Relaxed point defects in TaCsW6S14 (P-6)

Each is one defect in a periodic cell, named by the atoms that it adds and removes. Nearby atoms may have rearranged, and its site needn't be the most stable one. Unless it was free, the lattice is the bulk crystal's, which may come from another functional.

Cs in place of one W atom (Cs4S42Ta3W17, charge -3), relaxed in r2SCAN+rVV10:
66
Lattice="8.4508 0 -8.9904 -4.2254 7.3186 -8.9904 4.2254 7.3186 8.9904" pbc="T T T"
Cs 3.977 6.889 -13.511
S 5.542 5.897 -10.663
S 4.818 9.127 -10.658
S 6.021 2.788 -10.641
S 2.398 6.967 -10.602
S 7.264 11.183 -10.639
S -0.581 8.005 -10.193
W 4.773 4.166 -9.139
W 1.847 5.151 -9.102
Ta 4.3 7.302 -9.104
W 6.64 9.444 -9.09
W 5.947 12.492 -9.097
W 7.293 6.286 -9.031
W 3.568 10.447 -9.04
W 7.616 3.175 -8.902
W -1.061 6.141 -8.913
W 1.32 8.239 -8.877
S 3.016 3.785 -7.572
S 5.765 2.812 -7.493
S 0.112 4.677 -7.491
S 5.475 5.869 -7.531
S 2.599 6.797 -7.488
S 7.835 8.083 -7.522
S 4.856 9.094 -7.511
S 7.224 11.173 -7.529
S 4.174 12.191 -7.531
S 6.356 14.198 -7.497
S 8.442 4.925 -7.411
S -2.99 5.929 -7.423
S 1.809 10.104 -7.405
S -0.084 7.392 -7.09
S 8.153 1.671 -7.025
Cs 4.222 7.238 -4.557
S 8.392 4.82 -1.671
S 7.825 8.022 -1.738
S 4.817 9.106 -1.729
S 1.771 10.199 -1.673
S 7.239 11.158 -1.746
S 5.452 5.896 -1.636
S 10.79 6.945 -1.618
S 2.343 7.026 -1.626
S -0.623 8.028 -1.641
S 4.23 12.198 -1.65
S 5.899 2.752 -1.454
S 0.074 4.833 -1.461
S 1.258 13.369 -1.48
S 0.533 1.805 -1.268
S 3.005 3.905 -1.221
W 6.64 9.426 -0.178
W 7.274 6.317 -0.135
Ta 4.233 7.381 -0.104
W 9.547 8.384 -0.113
W 1.178 8.487 -0.103
W 3.617 10.456 -0.134
W 0.601 11.561 -0.058
W 4.887 4.346 0.095
W 1.836 5.446 0.101
Ta 12.486 7.334 0.092
Cs 2.366 2.127 1.385
S 7.783 8.056 1.422
S 4.87 9.125 1.426
S 5.595 6.101 1.509
S 2.377 7.258 1.526
S 1.812 10.175 1.46
S 3.283 4.664 1.908
Cs 4.284 7.469 4.536

Cs in place of one W atom (Cs4S42Ta3W17, charge -5), relaxed in r2SCAN+rVV10:
66
Lattice="8.4508 0 -8.9904 -4.2254 7.3186 -8.9904 4.2254 7.3186 8.9904" pbc="T T T"
Cs 4.265 7.265 -13.514
S -0.311 7.667 -10.698
S 5.905 2.775 -10.583
S 5.52 5.87 -10.56
S 2.515 6.856 -10.574
S 4.846 9.101 -10.556
S 7.249 11.17 -10.541
W 7.621 3.157 -8.997
W 4.796 4.139 -8.994
W 1.856 5.137 -8.996
W -1.057 6.092 -8.992
W 7.31 6.275 -8.99
Ta 4.299 7.281 -8.992
W 1.321 8.202 -8.995
W 6.651 9.433 -8.984
W 3.569 10.431 -8.987
W 5.953 12.501 -8.985
S 8.511 4.861 -7.485
S -2.978 5.974 -7.475
S 1.73 10.056 -7.49
S 5.907 2.778 -7.405
S 3.033 3.797 -7.414
S 0.087 4.774 -7.391
S 5.518 5.869 -7.423
S 2.509 6.855 -7.42
S 7.85 8.045 -7.434
S 4.842 9.096 -7.414
S 7.251 11.17 -7.43
S 4.172 12.158 -7.422
S 6.472 14.229 -7.416
S 8.593 1.735 -7.256
S -0.312 7.671 -7.29
Cs 4.15 7.146 -4.481
S 0.138 1.725 -1.751
S 3.162 4.29 -1.718
S 8.401 4.837 -1.562
S 5.531 5.997 -1.596
S 10.694 6.906 -1.569
S 2.38 7.135 -1.576
S -0.603 8.048 -1.55
S 7.815 8.024 -1.58
S 4.858 9.11 -1.588
S 1.811 10.177 -1.568
S 7.259 11.114 -1.585
S 4.309 12.092 -1.606
S 5.96 2.739 -1.503
S 0.06 4.865 -1.51
S 1.245 13.289 -1.513
Cs 2.4 2.101 -0.01
W 4.905 4.358 -0.002
W 1.869 5.43 -0.002
W 7.264 6.31 0
Ta 12.497 7.309 -0.002
Ta 4.254 7.376 -0.002
W 9.562 8.371 -0.001
W 1.203 8.476 0.002
W 6.652 9.412 -0.003
W 3.654 10.466 -0.002
W 0.612 11.549 0.003
S 5.528 5.999 1.592
S 2.385 7.132 1.576
S 7.814 8.026 1.577
S 4.859 9.109 1.581
S 1.815 10.177 1.57
S 3.161 4.285 1.709
Cs 4.171 7.129 4.522

Cs in place of one W atom (Cs4S42Ta3W17, charge +2, atomic moments summing to 0.7 μB), relaxed in r2SCAN+rVV10:
66
Lattice="8.4508 0 -8.9904 -4.2254 7.3186 -8.9904 4.2254 7.3186 8.9904" pbc="T T T"
Cs 4.238 7.152 -13.459
S 5.527 2.668 -10.641
S 2.44 6.954 -10.552
S -0.464 7.941 -10.577
S 4.829 9.113 -10.566
S 7.217 11.249 -10.56
S 5.547 5.795 -10.495
W 4.585 4.116 -8.988
W 1.774 5.213 -8.989
W -1.126 6.246 -8.991
W 7.343 6.544 -8.996
Ta 4.268 7.327 -8.993
W 1.262 8.355 -8.989
W 6.636 9.52 -8.999
W 3.601 10.482 -8.996
W 5.999 12.596 -8.993
Cs 7.807 3.185 -8.95
S 5.553 5.796 -7.489
S 2.86 3.834 -7.394
S 0.005 4.871 -7.411
S -2.927 5.824 -7.412
S 2.446 6.955 -7.424
S -0.46 7.939 -7.402
S 7.849 8.234 -7.407
S 4.833 9.118 -7.43
S 1.806 10.109 -7.432
S 7.218 11.245 -7.433
S 4.21 12.204 -7.431
S 5.504 2.663 -7.323
S 8.596 5.398 -7.323
Cs 4.358 7.259 -4.529
S 0.931 1.483 -1.66
S 0.135 5.371 -1.664
S 6.028 2.787 -1.563
S 8.437 4.887 -1.568
S 5.398 5.837 -1.565
S 2.415 7.117 -1.603
S 7.637 7.952 -1.58
S -0.604 8.23 -1.602
S 4.775 9.119 -1.582
S 1.811 10.17 -1.585
S 7.089 11.154 -1.595
S 4.232 12.194 -1.581
S 1.299 13.151 -1.582
S 2.914 3.823 -1.517
S 10.807 7.081 -1.516
W 2.578 1.926 0.002
W 4.781 4.134 -0.003
W 1.857 5.435 -0.008
W 7.177 6.221 -0.004
Ta 4.213 7.339 -0.009
W 9.362 8.319 0.001
W 1.203 8.492 -0.012
W 6.536 9.419 -0.001
W 3.589 10.502 -0.004
W 0.598 11.499 -0.006
Ta 0.122 14.531 0.002
S 2.912 3.828 1.512
S 10.807 7.079 1.52
S 5.395 5.841 1.556
S 2.412 7.121 1.578
S 7.633 7.948 1.577
S 4.772 9.114 1.574
S 1.808 10.165 1.57
S 0.946 1.464 1.681
Cs 4.2 7.203 4.499

Cs in place of one W atom (Cs4S42Ta3W17, charge -2, atomic moments summing to 0.8 μB), relaxed in r2SCAN+rVV10:
66
Lattice="8.4508 0 -8.9904 -4.2254 7.3186 -8.9904 4.2254 7.3186 8.9904" pbc="T T T"
Cs 3.84 6.614 -13.596
S 6.024 2.782 -10.606
S 5.499 5.887 -10.622
S 2.405 6.945 -10.612
S -0.566 7.956 -10.598
S 4.839 9.093 -10.645
S 7.268 11.185 -10.607
W 4.821 4.162 -9.062
W 1.822 5.181 -9.072
W -1.072 6.258 -9.077
Ta 4.252 7.307 -9.066
W 1.206 8.358 -9.072
W 6.653 9.432 -9.067
W 3.59 10.46 -9.075
W 5.996 12.52 -9.068
Ta 8.395 0.077 -9.015
W 7.771 3.141 -8.997
W 7.285 6.271 -9.045
S -0.58 7.968 -7.565
S 5.962 2.78 -7.477
S 3.026 3.823 -7.509
S 0.042 4.835 -7.501
S 8.487 4.879 -7.491
S 5.481 5.888 -7.497
S -2.94 5.956 -7.524
S 2.406 6.941 -7.513
S 7.844 8.041 -7.506
S 4.84 9.103 -7.508
S 1.783 10.097 -7.514
S 7.257 11.173 -7.512
S 4.201 12.182 -7.513
S 6.521 14.265 -7.511
S 8.873 1.754 -7.34
Cs -1.523 9.575 -4.694
Cs 4.199 7.134 -4.557
S 7.831 8.019 -1.652
S 4.844 9.097 -1.656
S 4.267 12.155 -1.658
S 6 2.78 -1.634
S 3.016 3.903 -1.596
S 0.03 4.844 -1.575
S 8.432 4.868 -1.643
S 5.47 5.906 -1.633
S 2.365 7.015 -1.635
S 10.802 6.963 -1.617
S -0.598 8.018 -1.613
S 1.806 10.137 -1.635
S 7.266 11.147 -1.648
S 1.258 13.296 -1.588
S 0.563 1.801 -1.529
W 4.824 4.188 -0.077
W 1.856 5.266 -0.062
W 7.261 6.285 -0.081
Ta 4.226 7.334 -0.078
W 1.2 8.418 -0.065
W 9.598 8.377 -0.071
W 6.655 9.419 -0.09
W 3.623 10.469 -0.087
W 0.626 11.525 -0.067
S 3.028 3.909 1.461
S 5.47 5.914 1.486
S 2.382 7.026 1.507
S 7.813 8.021 1.487
S 4.85 9.108 1.473
S 1.821 10.139 1.487
Cs 4.326 7.558 4.49

Cs in place of one W atom (Cs4S42Ta3W17, charge -4, atomic moments summing to 0.7 μB), loosely relaxed in r2SCAN+rVV10:
66
Lattice="8.4508 0 -8.9904 -4.2254 7.3186 -8.9904 4.2254 7.3186 8.9904" pbc="T T T"
Cs 4 6.921 -13.509
S 5.54 5.898 -10.658
S 6.02 2.782 -10.647
S 2.391 6.966 -10.606
S 4.818 9.125 -10.648
S 7.259 11.183 -10.628
S -0.591 8.012 -10.236
W 4.776 4.159 -9.139
W 1.841 5.151 -9.104
Ta 4.29 7.298 -9.1
W 6.64 9.442 -9.08
W 5.944 12.497 -9.088
W 7.297 6.286 -9.028
W 3.565 10.442 -9.03
W 7.608 3.178 -8.909
W -1.063 6.138 -8.912
W 1.314 8.237 -8.877
S 3.017 3.786 -7.574
S 5.773 2.807 -7.489
S 0.113 4.691 -7.481
S 5.474 5.866 -7.528
S 2.582 6.795 -7.485
S 7.841 8.079 -7.516
S 4.854 9.088 -7.502
S 7.222 11.175 -7.52
S 4.168 12.194 -7.524
S 6.365 14.208 -7.492
S 8.458 4.922 -7.423
S -2.999 5.94 -7.428
S 1.802 10.09 -7.407
S -0.088 7.397 -7.052
S 8.172 1.681 -7.011
Cs 4.199 7.234 -4.558
S 8.388 4.82 -1.66
S 7.822 8.019 -1.735
S 4.817 9.11 -1.729
S 1.772 10.2 -1.667
S 7.241 11.157 -1.748
S 4.228 12.207 -1.655
S 5.447 5.897 -1.643
S 10.787 6.944 -1.617
S 2.348 7.028 -1.626
S -0.62 8.031 -1.633
S 0.081 4.838 -1.46
S 1.253 13.364 -1.478
S 5.902 2.747 -1.446
S 0.536 1.808 -1.3
S 3.014 3.892 -1.245
W 6.639 9.427 -0.178
W 7.259 6.319 -0.129
Ta 4.236 7.381 -0.103
W 9.548 8.384 -0.111
W 1.186 8.485 -0.098
W 3.622 10.463 -0.131
W 0.599 11.56 -0.052
W 4.9 4.356 0.098
W 1.85 5.441 0.094
Ta 12.487 7.339 0.087
Cs 2.373 2.118 1.257
S 7.781 8.056 1.423
S 4.87 9.128 1.427
S 5.582 6.103 1.527
S 2.388 7.245 1.528
S 1.817 10.176 1.465
S 3.275 4.646 1.937
Cs 4.289 7.452 4.54

Cs in place of one S atom (Cs4S41Ta3W18, charge -1), loosely relaxed in r2SCAN+rVV10:
66
Lattice="8.4508 0 -8.9904 -4.2254 7.3186 -8.9904 4.2254 7.3186 8.9904" pbc="T T T"
Cs 4.219 7.175 -13.496
S 5.432 5.898 -10.6
S 2.374 6.954 -10.557
S -0.594 8.001 -10.563
S 4.83 9.116 -10.561
S 6.094 2.796 -10.54
S 7.245 11.168 -10.542
W 7.249 6.279 -9.121
Ta 8.458 0.03 -8.97
W 7.968 3.257 -9.02
W 4.857 4.19 -9.01
W 1.806 5.196 -8.998
W -1.18 6.269 -8.993
Ta 4.235 7.317 -9.004
W 1.195 8.365 -8.998
W 6.647 9.42 -9.001
W 3.605 10.477 -8.987
W 6.034 12.538 -8.975
S 6.138 2.861 -7.46
S 5.535 5.892 -7.453
S 7.817 7.937 -7.468
S 9.106 1.863 -7.412
S 3.052 3.838 -7.446
S 0.005 4.867 -7.436
S -2.977 5.896 -7.427
S 2.38 6.947 -7.445
S -0.599 8.012 -7.443
S 4.838 9.103 -7.436
S 1.803 10.092 -7.431
S 7.256 11.146 -7.426
S 4.224 12.203 -7.424
S 6.602 14.297 -7.414
Cs 8.422 4.953 -5.349
Cs 3.998 7.419 -4.483
S -0.008 4.909 -1.664
S 0.618 1.795 -1.567
S 6.037 2.787 -1.555
S 3.056 3.824 -1.604
S 5.457 5.905 -1.551
S 2.332 6.917 -1.551
S -0.629 8.057 -1.604
S 1.797 10.09 -1.556
S 7.262 11.142 -1.559
S 4.224 12.181 -1.56
S 8.453 4.894 -1.544
S 10.835 6.978 -1.541
S 7.861 8.03 -1.543
S 4.831 9.082 -1.548
S 1.229 13.223 -1.548
W 1.752 5.036 -0.063
W 2.46 2.097 -0.021
W 4.821 4.157 0.004
W 7.265 6.288 0.013
Ta 4.19 7.293 0.007
W 1.142 8.359 -0.017
W 9.664 8.397 0.012
W 6.654 9.415 0.006
W 3.599 10.461 0.002
W 0.606 11.483 0.004
S 2.272 6.841 1.527
S 2.984 3.804 1.575
S 5.452 5.892 1.567
S 7.853 8.04 1.57
S 4.825 9.09 1.559
S 1.796 10.071 1.551
Cs 4.35 7.405 4.486

Cs in place of one S atom (Cs4S41Ta3W18, charge -3), loosely relaxed in r2SCAN+rVV10:
66
Lattice="8.4508 0 -8.9904 -4.2254 7.3186 -8.9904 4.2254 7.3186 8.9904" pbc="T T T"
Cs 4.286 7.214 -13.482
S 5.998 2.741 -10.607
S 5.484 5.874 -10.569
S 2.395 6.955 -10.551
S -0.605 8.029 -10.545
S 4.844 9.102 -10.54
S 7.249 11.156 -10.531
W 7.736 3.202 -9.069
W 7.354 6.305 -9.059
W 4.862 4.118 -9.016
W 1.791 5.206 -8.996
W -1.185 6.275 -8.993
Ta 4.258 7.298 -8.99
W 1.201 8.36 -8.989
W 6.669 9.409 -8.98
W 3.609 10.472 -8.973
W 6.032 12.526 -8.97
S 9.033 1.888 -7.451
S 3.041 3.838 -7.452
S -0.621 8.04 -7.451
S 6.071 2.823 -7.4
S -0.004 4.877 -7.423
S -2.982 5.919 -7.426
S 5.563 5.868 -7.446
S 2.389 6.943 -7.435
S 7.856 7.95 -7.403
S 4.848 9.09 -7.423
S 1.8 10.087 -7.42
S 7.271 11.149 -7.415
S 4.226 12.197 -7.414
S 6.603 14.29 -7.418
Cs 8.458 4.878 -5.523
Cs 4.107 7.324 -4.498
S 0.62 1.812 -1.578
S 3.072 3.832 -1.611
S 0.005 4.87 -1.619
S 5.459 5.9 -1.554
S 2.356 6.95 -1.584
S -0.63 8.049 -1.603
S 4.828 9.092 -1.561
S 7.253 11.148 -1.562
S 4.221 12.199 -1.572
S 1.229 13.236 -1.561
S 6.044 2.781 -1.546
S 8.455 4.879 -1.543
S 10.82 6.958 -1.548
S 7.844 8.011 -1.548
S 1.794 10.099 -1.55
W 1.806 5.127 -0.076
Ta 0.001 0.039 0.003
W 2.45 2.157 -0.022
W 4.825 4.163 0.007
W 7.262 6.276 0.016
Ta 4.194 7.306 0.001
W 1.138 8.346 -0.021
W 9.64 8.388 0.009
W 6.648 9.415 0.001
W 3.606 10.485 -0.003
W 0.612 11.507 0.005
S 1.8 10.076 1.538
S 2.978 3.86 1.58
S 5.449 5.898 1.57
S 2.312 6.881 1.552
S 7.837 8.029 1.571
S 4.825 9.101 1.556
Cs 4.278 7.441 4.498

Cs in place of one S atom (Cs4S41Ta3W18, charge -2, atomic moments summing to 0.8 μB), loosely relaxed in r2SCAN+rVV10:
66
Lattice="8.4508 0 -8.9904 -4.2254 7.3186 -8.9904 4.2254 7.3186 8.9904" pbc="T T T"
Cs 4.252 7.196 -13.491
S 6.043 2.776 -10.567
S 5.451 5.891 -10.583
S 2.383 6.955 -10.553
S -0.595 8.012 -10.554
S 4.836 9.111 -10.551
S 7.247 11.165 -10.537
W 7.286 6.306 -9.091
W 7.854 3.207 -9.04
W 4.862 4.167 -9.005
W 1.803 5.201 -8.995
W -1.179 6.272 -8.992
Ta 4.243 7.312 -8.996
W 1.199 8.363 -8.992
W 6.656 9.419 -8.99
W 3.607 10.475 -8.981
W 6.034 12.534 -8.975
S 9.076 1.864 -7.428
S 6.1 2.833 -7.434
S 3.048 3.837 -7.447
S 0.003 4.87 -7.431
S -2.977 5.906 -7.427
S 5.55 5.888 -7.446
S 2.385 6.945 -7.438
S 7.837 7.949 -7.438
S -0.606 8.023 -7.444
S 4.842 9.1 -7.429
S 1.802 10.091 -7.426
S 7.262 11.151 -7.423
S 4.225 12.202 -7.422
S 6.604 14.293 -7.418
Cs 8.445 4.909 -5.468
Cs 4.037 7.382 -4.485
S 0.631 1.792 -1.577
S 3.065 3.82 -1.606
S -0.009 4.888 -1.628
S 5.455 5.902 -1.554
S 2.335 6.934 -1.563
S -0.627 8.061 -1.6
S 4.83 9.086 -1.554
S 1.798 10.099 -1.556
S 7.263 11.146 -1.554
S 4.226 12.189 -1.562
S 1.233 13.228 -1.554
S 6.04 2.784 -1.55
S 8.453 4.887 -1.545
S 10.829 6.969 -1.547
S 7.851 8.022 -1.547
W 1.781 5.076 -0.069
Ta 0.007 0.031 0.011
W 2.461 2.12 -0.019
W 4.823 4.159 0.004
W 7.262 6.282 0.012
Ta 4.19 7.298 0.002
W 1.143 8.366 -0.018
W 9.652 8.388 0.008
W 6.651 9.415 0.004
W 3.602 10.47 0
W 0.611 11.494 0.004
S 2.287 6.863 1.535
S 1.801 10.08 1.547
S 2.98 3.828 1.58
S 5.45 5.895 1.566
S 7.845 8.032 1.568
S 4.825 9.092 1.557
Cs 4.306 7.412 4.491

Ta in place of one Cs atom (Cs2S42Ta4W18, charge +2, atomic moments summing to 1.4 μB), loosely relaxed in r2SCAN+rVV10:
66
Lattice="8.4508 0 -8.9904 -4.2254 7.3186 -8.9904 4.2254 7.3186 8.9904" pbc="T T T"
Ta 4.224 7.317 -12.02
S 6.037 2.752 -10.569
S 5.471 5.879 -10.604
S 2.355 6.959 -10.603
S -0.638 8.03 -10.568
S 4.841 9.119 -10.604
S 7.269 11.172 -10.568
W 7.827 3.157 -9.007
W 4.812 4.15 -9.039
W 1.807 5.188 -9.04
W -1.185 6.278 -9.007
W 7.276 6.292 -9.04
Ta 4.224 7.319 -8.981
W 1.185 8.397 -9.04
W 6.672 9.41 -9.039
W 3.583 10.479 -9.04
W 6.024 12.522 -9.007
S 6.019 2.782 -7.462
S 3.023 3.833 -7.467
S 0.012 4.877 -7.462
S 8.444 4.891 -7.462
S 5.472 5.88 -7.474
S 2.354 6.956 -7.476
S -0.603 8.032 -7.463
S 7.842 8.021 -7.467
S 4.842 9.119 -7.475
S 1.805 10.102 -7.465
S 7.253 11.141 -7.464
S 4.214 12.188 -7.461
S 9.053 1.784 -7.429
S -2.986 5.903 -7.429
S 6.601 14.269 -7.43
Cs 4.218 7.316 -4.514
S 0.605 1.785 -1.57
S 6.012 2.802 -1.607
S 3.013 3.834 -1.579
S 0.013 4.867 -1.587
S 8.45 4.898 -1.588
S 5.46 5.898 -1.585
S 2.375 6.956 -1.585
S 10.824 6.952 -1.569
S -0.586 8.025 -1.606
S 7.845 8.012 -1.579
S 4.833 9.1 -1.584
S 1.81 10.108 -1.578
S 7.241 11.127 -1.605
S 4.205 12.191 -1.587
S 1.239 13.219 -1.57
W 2.415 2.11 -0.012
W 4.822 4.168 -0.03
W 1.802 5.209 -0.024
W 7.258 6.277 -0.024
Ta 4.223 7.319 -0.022
W 1.193 8.375 -0.032
W 9.639 8.358 -0.013
W 6.652 9.414 -0.031
W 3.607 10.471 -0.024
W 0.615 11.49 -0.013
S 3.023 3.842 1.539
S 5.461 5.89 1.537
S 2.365 6.961 1.535
S 7.834 8.018 1.537
S 4.842 9.105 1.536
S 1.812 10.096 1.535
Cs 4.217 7.319 4.476
Ta 4.223 7.319 8.987

Ta in place of one Cs atom (Cs2S42Ta4W18, charge +4), loosely relaxed in r2SCAN+rVV10:
66
Lattice="8.4508 0 -8.9904 -4.2254 7.3186 -8.9904 4.2254 7.3186 8.9904" pbc="T T T"
Ta 4.215 7.317 -11.961
S 5.47 5.88 -10.653
S 6.037 2.747 -10.564
S 2.369 6.955 -10.63
S -0.646 8.031 -10.566
S 4.835 9.118 -10.649
S 7.279 11.176 -10.571
W 7.265 6.286 -9.054
W 6.67 9.418 -9.053
W 7.821 3.186 -9.002
W 4.818 4.153 -9.043
W 1.811 5.187 -9.041
W -1.155 6.27 -8.996
Ta 4.232 7.319 -8.976
W 1.177 8.397 -9.049
W 3.587 10.477 -9.047
W 6.016 12.5 -9.002
Ta 8.445 14.63 -8.983
S 6.006 2.781 -7.461
S 3.027 3.839 -7.466
S 0.027 4.874 -7.451
S 8.432 4.909 -7.459
S 5.471 5.883 -7.48
S 2.358 6.962 -7.49
S -0.597 8.04 -7.458
S 7.838 8.018 -7.48
S 4.846 9.118 -7.486
S 1.811 10.097 -7.468
S 7.264 11.127 -7.464
S 4.208 12.173 -7.457
S 9.047 1.8 -7.434
S -2.972 5.894 -7.437
S 6.584 14.26 -7.436
Cs 4.214 7.322 -4.514
S 6.009 2.805 -1.607
S 3.012 3.84 -1.573
S 0.018 4.871 -1.599
S 8.449 4.898 -1.59
S 5.458 5.899 -1.576
S 2.375 6.953 -1.582
S -0.581 8.025 -1.607
S 7.834 8.01 -1.572
S 4.831 9.099 -1.576
S 1.821 10.103 -1.582
S 7.241 11.126 -1.602
S 4.215 12.19 -1.592
S 0.599 1.796 -1.545
S 10.818 6.945 -1.547
S 1.258 13.22 -1.544
W 2.421 2.126 -0.006
W 4.829 4.164 -0.029
W 1.796 5.211 -0.022
W 7.256 6.269 -0.021
Ta 4.216 7.317 -0.018
W 1.192 8.375 -0.036
W 9.614 8.358 -0.007
W 6.65 9.424 -0.028
W 3.613 10.475 -0.024
W 0.629 11.473 -0.013
S 3.023 3.85 1.539
S 5.458 5.888 1.534
S 2.36 6.962 1.533
S 7.82 8.015 1.538
S 4.841 9.108 1.534
S 1.82 10.087 1.537
Cs 4.212 7.324 4.479

Ta in place of one Cs atom (Cs2S42Ta4W18, charge -2, atomic moments summing to 1.2 μB), loosely relaxed in r2SCAN+rVV10:
66
Lattice="8.4508 0 -8.9904 -4.2254 7.3186 -8.9904 4.2254 7.3186 8.9904" pbc="T T T"
Ta 4.221 7.317 -17.975
Ta 4.21 7.278 -12.055
S 5.564 5.852 -10.813
S 2.267 6.993 -10.818
S 4.843 9.124 -10.759
S 6.028 2.776 -10.551
S 7.259 11.147 -10.556
S -0.625 8.037 -10.548
Ta 4.22 7.304 -9.146
W 7.827 3.155 -8.994
W 4.786 4.175 -9.016
W 1.844 5.188 -9.018
W -1.187 6.281 -9
W 7.271 6.318 -9.014
W 1.202 8.412 -9.015
W 6.673 9.375 -9.017
W 3.556 10.45 -9.011
W 6.025 12.522 -8.999
S 6.019 2.797 -7.454
S 3.027 3.828 -7.453
S 0.023 4.891 -7.456
S 5.429 5.93 -7.514
S 2.419 6.969 -7.519
S 4.821 9.051 -7.523
S 7.238 11.14 -7.457
S 4.225 12.178 -7.451
S 9.049 1.777 -7.415
S 8.432 4.884 -7.441
S -2.988 5.903 -7.423
S -0.6 8.017 -7.444
S 7.845 8.024 -7.444
S 1.799 10.099 -7.438
S 6.601 14.269 -7.422
Cs 4.216 7.325 -4.523
S 0.609 1.785 -1.559
S 6.017 2.795 -1.604
S 3.017 3.836 -1.552
S 0.014 4.881 -1.554
S 8.438 4.871 -1.563
S 5.459 5.898 -1.567
S 2.373 6.958 -1.562
S 10.823 6.956 -1.569
S -0.597 8.025 -1.61
S 7.843 8.012 -1.564
S 4.833 9.1 -1.571
S 1.808 10.109 -1.568
S 7.248 11.14 -1.616
S 4.229 12.196 -1.565
S 1.236 13.217 -1.567
W 2.414 2.105 0.01
W 4.826 4.168 -0.006
W 1.803 5.212 0.007
W 7.26 6.273 -0.004
Ta 4.223 7.322 -0.001
W 1.19 8.38 -0.013
W 9.644 8.362 -0.003
W 6.653 9.416 -0.017
W 3.606 10.474 -0.007
W 0.61 11.492 -0.002
S 7.841 8.019 1.548
S 3.024 3.835 1.563
S 5.463 5.893 1.56
S 2.367 6.969 1.561
S 4.844 9.111 1.554
S 1.808 10.104 1.553
Cs 4.227 7.332 4.494

Ta in place of one Cs atom (Cs2S42Ta4W18, charge -4, atomic moments summing to 2.4 μB), relaxed in r2SCAN+rVV10:
66
Lattice="8.4508 0 -8.9904 -4.2254 7.3186 -8.9904 4.2254 7.3186 8.9904" pbc="T T T"
Ta 4.201 7.337 -12.067
S 5.485 5.86 -10.851
S 2.32 6.965 -10.76
S 4.824 9.154 -10.762
S 6.017 2.792 -10.553
S -0.633 8.019 -10.579
S 7.253 11.13 -10.544
Ta 4.229 7.301 -9.087
W 7.825 3.157 -9.001
W 4.768 4.175 -8.999
W 1.855 5.181 -8.989
W -1.191 6.282 -9.004
W 7.252 6.338 -8.995
W 1.183 8.366 -9.037
W 6.664 9.352 -8.995
W 3.612 10.478 -9.035
W 6.029 12.538 -9.003
S 5.44 5.911 -7.472
S 2.401 6.969 -7.489
S -0.606 8.018 -7.451
S 4.816 9.068 -7.489
S 1.814 10.082 -7.463
S 7.238 11.141 -7.453
S 4.231 12.19 -7.45
S 9.056 1.779 -7.432
S 6.033 2.793 -7.446
S 3.023 3.811 -7.411
S 0.012 4.886 -7.445
S 8.433 4.88 -7.447
S -2.989 5.908 -7.425
S 7.858 8.017 -7.417
S 6.611 14.279 -7.424
Cs 4.208 7.332 -4.53
S 0.604 1.79 -1.577
S 6.036 2.774 -1.601
S 3.023 3.836 -1.573
S -0.008 4.9 -1.551
S 8.459 4.895 -1.587
S 5.459 5.895 -1.58
S 2.369 6.956 -1.568
S 10.828 6.962 -1.581
S -0.612 8.018 -1.616
S 7.845 8.024 -1.566
S 4.837 9.105 -1.574
S 1.799 10.104 -1.568
S 7.245 11.151 -1.617
S 4.245 12.189 -1.556
S 1.238 13.21 -1.579
W 2.419 2.104 -0.011
W 4.832 4.16 -0.018
W 1.808 5.203 -0.001
W 7.262 6.273 -0.014
Ta 4.225 7.322 -0.009
W 1.179 8.374 -0.011
W 9.653 8.37 -0.006
W 6.655 9.428 -0.014
W 3.601 10.467 -0.003
W 0.61 11.498 -0.001
S 7.845 8.019 1.544
S 3.034 3.826 1.553
S 5.462 5.885 1.55
S 2.372 6.958 1.555
S 4.844 9.104 1.555
S 1.8 10.101 1.556
Cs 4.227 7.326 4.488
Ta 4.226 7.318 8.984

Ta in place of one Cs atom (Cs2S42Ta4W18, charge +1, atomic moments summing to 2.1 μB), loosely relaxed in r2SCAN+rVV10:
66
Lattice="8.4508 0 -8.9904 -4.2254 7.3186 -8.9904 4.2254 7.3186 8.9904" pbc="T T T"
Ta 4.226 7.319 -12.035
S 5.504 5.841 -10.664
S 2.308 6.949 -10.658
S 4.857 9.162 -10.654
S 6.035 2.754 -10.564
S -0.637 8.032 -10.563
S 7.269 11.169 -10.564
Ta 8.448 0.001 -8.987
W 7.827 3.157 -9.003
W 4.807 4.154 -9.038
W 1.812 5.186 -9.039
W -1.185 6.279 -9.003
W 7.274 6.297 -9.038
Ta 4.223 7.319 -9.037
W 1.19 8.399 -9.038
W 6.672 9.405 -9.038
W 3.579 10.474 -9.037
W 6.024 12.522 -9.003
S 6.019 2.788 -7.458
S 3.025 3.835 -7.464
S 0.016 4.882 -7.458
S 8.437 4.893 -7.456
S 5.452 5.903 -7.497
S 2.382 6.961 -7.498
S -0.598 8.029 -7.459
S 7.84 8.021 -7.465
S 4.833 9.091 -7.496
S 1.805 10.099 -7.462
S 7.248 11.138 -7.459
S 4.216 12.181 -7.456
S 9.053 1.784 -7.423
S -2.985 5.903 -7.425
S 6.601 14.269 -7.424
Cs 4.219 7.314 -4.519
S 0.606 1.785 -1.564
S 6.012 2.801 -1.604
S 3.013 3.835 -1.571
S 0.014 4.869 -1.581
S 8.447 4.897 -1.581
S 5.46 5.898 -1.578
S 2.375 6.957 -1.577
S 10.824 6.954 -1.564
S -0.587 8.026 -1.604
S 7.845 8.011 -1.571
S 4.833 9.099 -1.578
S 1.811 10.109 -1.572
S 7.242 11.127 -1.604
S 4.208 12.189 -1.581
S 1.238 13.219 -1.566
W 2.415 2.108 -0.005
W 4.822 4.169 -0.024
W 1.8 5.21 -0.015
W 7.259 6.275 -0.015
Ta 4.223 7.319 -0.014
W 1.193 8.376 -0.026
W 9.64 8.359 -0.006
W 6.652 9.413 -0.025
W 3.608 10.472 -0.017
W 0.613 11.49 -0.007
S 3.022 3.841 1.546
S 5.46 5.889 1.545
S 2.365 6.963 1.543
S 7.836 8.017 1.544
S 4.843 9.106 1.543
S 1.811 10.098 1.542
Cs 4.218 7.324 4.484
